Relaxed crystal structures

ZnCoF6 (R-3), relaxed in r2SCAN:
{"group": "R-3", "cell": {"a": 4.977, "c": 13.397}, "sites": [["Zn", "3a", 0, 0, 0], ["Co", "3b", 0, 0, 0.5], ["F", "18f", 0.032, 0.3182, 0.58]]}

Ca4MnO5 (I4/m), relaxed in r2SCAN:
{"group": "I4/m", "cell": {"a": 7.447, "c": 4.744}, "sites": [["Ca", "8h", 0.2029, 0.3994, 0], ["Mn", "2a", 0, 0, 0], ["O", "2b", 0, 0, 0.5], ["O", "8h", 0.0955, 0.7083, 0]]}

Ca4MnO5 (C2/m), relaxed in r2SCAN:
{"group": "C2/m", "cell": {"a": 11.048, "b": 3.343, "c": 8.167, "beta": 119.31}, "sites": [["Mn", "2a", 0, 0, 0], ["Ca", "4i", 0.202, 0, 0.8032], ["Ca", "4i", 0.4016, 0, 0.6063], ["O", "2c", 0, 0, 0.5], ["O", "4i", 0.1973, 0, 0.2934], ["O", "4i", 0.5956, 0, 0.9058]]}

Ti2VO5 (Cmcm), relaxed in r2SCAN:
{"group": "Cmcm", "cell": {"a": 3.775, "b": 9.73, "c": 9.979}, "sites": [["V", "4c", 0, 0.1943, 0.25], ["Ti", "8f", 0, 0.1347, 0.5644], ["O", "4c", 0, 0.7718, 0.25], ["O", "8f", 0, 0.0466, 0.1152], ["O", "8f", 0, 0.3126, 0.067]]}
